Relaxed structures from a DFT study of one Ir atom on free-standing monolayer 1H-MoS2 with two S vacancies, one in each face and as close as they can be, at 2% biaxial tension

They can include metastable forms and reference structures, such as a clean host or a free molecule. Learned potentials proposed many of the starting structures, and made any amorphous part.

A slab (IrMo27S52, net moment 3 μB), relaxed in r2SCAN+rVV10:
80
Lattice="14.5613 8.407 0 -14.5613 8.407 0 0 0 17" pbc="T T F"
S -1.658 2.911 6.906
S -3.265 5.672 6.949
S 3.279 11.151 6.949
S 1.692 13.923 6.906
S -4.888 2.831 6.974
S 1.636 2.827 6.967
S 4.878 2.817 6.987
S -9.726 5.616 6.997
S -6.493 5.624 6.962
S 0.001 5.584 6.997
S 3.252 5.625 6.963
S 6.487 5.609 6.969
S 9.721 5.613 6.998
S -11.295 8.41 6.967
S -8.065 8.412 6.962
S -4.863 8.423 6.959
S -1.62 8.396 6.961
S 1.623 8.38 6.962
S 4.863 8.391 6.959
S 8.056 8.405 6.96
S 11.264 8.402 6.955
S -6.461 11.221 6.969
S -3.255 11.181 6.96
S 0.007 11.166 6.974
S 6.461 11.213 6.961
S -1.653 13.961 6.955
Mo -1.909 1.192 8.494
Mo -0.013 3.72 8.536
Mo 6.493 3.749 8.508
Mo -6.499 3.758 8.497
Mo -3.28 3.838 8.492
Mo 3.264 3.788 8.513
Mo -1.636 6.548 8.505
Mo 1.631 6.534 8.509
Mo 4.868 6.541 8.507
Mo 8.084 6.548 8.512
Mo 11.33 6.542 8.532
Mo -8.088 6.553 8.509
Mo -4.876 6.569 8.501
Mo -9.649 9.34 8.513
Mo -3.243 9.33 8.503
Mo 0.004 9.307 8.498
Mo 3.251 9.307 8.501
Mo 6.458 9.341 8.503
Mo 9.638 9.348 8.501
Mo -6.463 9.352 8.507
Mo -4.849 12.134 8.512
Mo -1.647 12.081 8.501
Mo 1.684 12.055 8.492
Mo 4.853 12.123 8.505
Mo 0.077 14.566 8.494
Mo 3.214 14.943 8.536
Mo 1.855 1.071 8.555
Ir 14.477 8.359 9.278
S -4.891 2.838 10.023
S 4.885 2.821 10.04
S -6.485 5.618 10.042
S -0.005 5.608 10.04
S 9.708 5.605 10.045
S -3.271 5.664 10.049
S -4.859 8.419 10.046
S -1.619 8.401 10.042
S 1.622 8.389 10.042
S 4.861 8.397 10.046
S 3.269 11.15 10.049
S 0.012 11.16 10.023
S 6.466 11.212 10.041
S 4.854 14.006 10.04
S -1.704 2.909 10.087
S 1.668 2.855 10.094
S 3.257 5.631 10.056
S 6.482 5.61 10.05
S -11.255 8.425 10.094
S -8.056 8.413 10.056
S 8.056 8.416 10.051
S 11.252 8.439 10.064
S -6.462 11.217 10.05
S -3.246 11.176 10.051
S -1.628 13.933 10.064
S 1.667 13.884 10.087

A slab (IrMo27S52, net moment 3 μB), relaxed in r2SCAN+rVV10:
80
Lattice="14.5613 8.407 0 -14.5613 8.407 0 0 0 17" pbc="T T F"
S -4.855 2.802 6.913
S -1.599 2.757 6.923
S 1.596 2.757 6.923
S 4.853 2.802 6.913
S -9.738 5.621 6.931
S -6.481 5.608 6.909
S -3.234 5.601 6.908
S -0.001 5.571 6.931
S 3.232 5.601 6.908
S 6.478 5.608 6.909
S 9.735 5.621 6.931
S -11.376 8.411 6.923
S -8.095 8.406 6.908
S -4.855 8.407 6.907
S -1.618 8.398 6.909
S 1.616 8.398 6.909
S 4.853 8.407 6.907
S 8.093 8.406 6.908
S 11.373 8.411 6.923
S -6.466 11.214 6.909
S -3.236 11.214 6.908
S -0.001 11.209 6.913
S 3.233 11.214 6.908
S 6.463 11.214 6.909
S -1.591 14.051 6.923
S 1.588 14.052 6.923
Mo -6.479 3.74 8.444
Mo -3.235 3.738 8.447
Mo 3.233 3.738 8.447
Mo 6.477 3.74 8.444
Mo -8.095 6.544 8.45
Mo -4.856 6.537 8.443
Mo -1.622 6.532 8.45
Mo 1.619 6.532 8.45
Mo 4.853 6.537 8.443
Mo 8.093 6.544 8.45
Mo -9.708 9.338 8.447
Mo -6.474 9.342 8.443
Mo -3.236 9.341 8.443
Mo -0.001 9.334 8.444
Mo 3.233 9.341 8.443
Mo 6.471 9.342 8.443
Mo 9.705 9.338 8.447
Mo -4.848 12.144 8.45
Mo -1.622 12.143 8.447
Mo 1.62 12.143 8.448
Mo 4.846 12.144 8.45
Mo -1.66 0.957 8.5
Mo 1.657 0.957 8.499
Mo -0.001 3.702 8.483
Mo -11.356 6.556 8.484
Mo 11.354 6.556 8.484
Mo -0.001 14.899 8.501
S -4.863 2.807 9.976
S -1.636 2.782 10.019
S 1.634 2.782 10.019
S 4.861 2.807 9.976
S -9.711 5.606 9.992
S -6.475 5.607 9.982
S -3.242 5.604 9.984
S -0.001 5.601 9.991
S 3.24 5.604 9.984
S 6.473 5.607 9.982
S 9.709 5.606 9.992
S -11.336 8.432 10.019
S -8.088 8.411 9.984
S -4.855 8.407 9.977
S -1.62 8.403 9.982
S 1.618 8.403 9.982
S 4.853 8.407 9.977
S 8.086 8.411 9.984
S 11.333 8.431 10.019
S -6.47 11.21 9.981
S -3.235 11.205 9.984
S -0.001 11.199 9.976
S 3.232 11.205 9.984
S 6.467 11.21 9.982
S -1.594 14.007 10.02
S 1.591 14.007 10.02
Ir 14.56 8.405 10.093
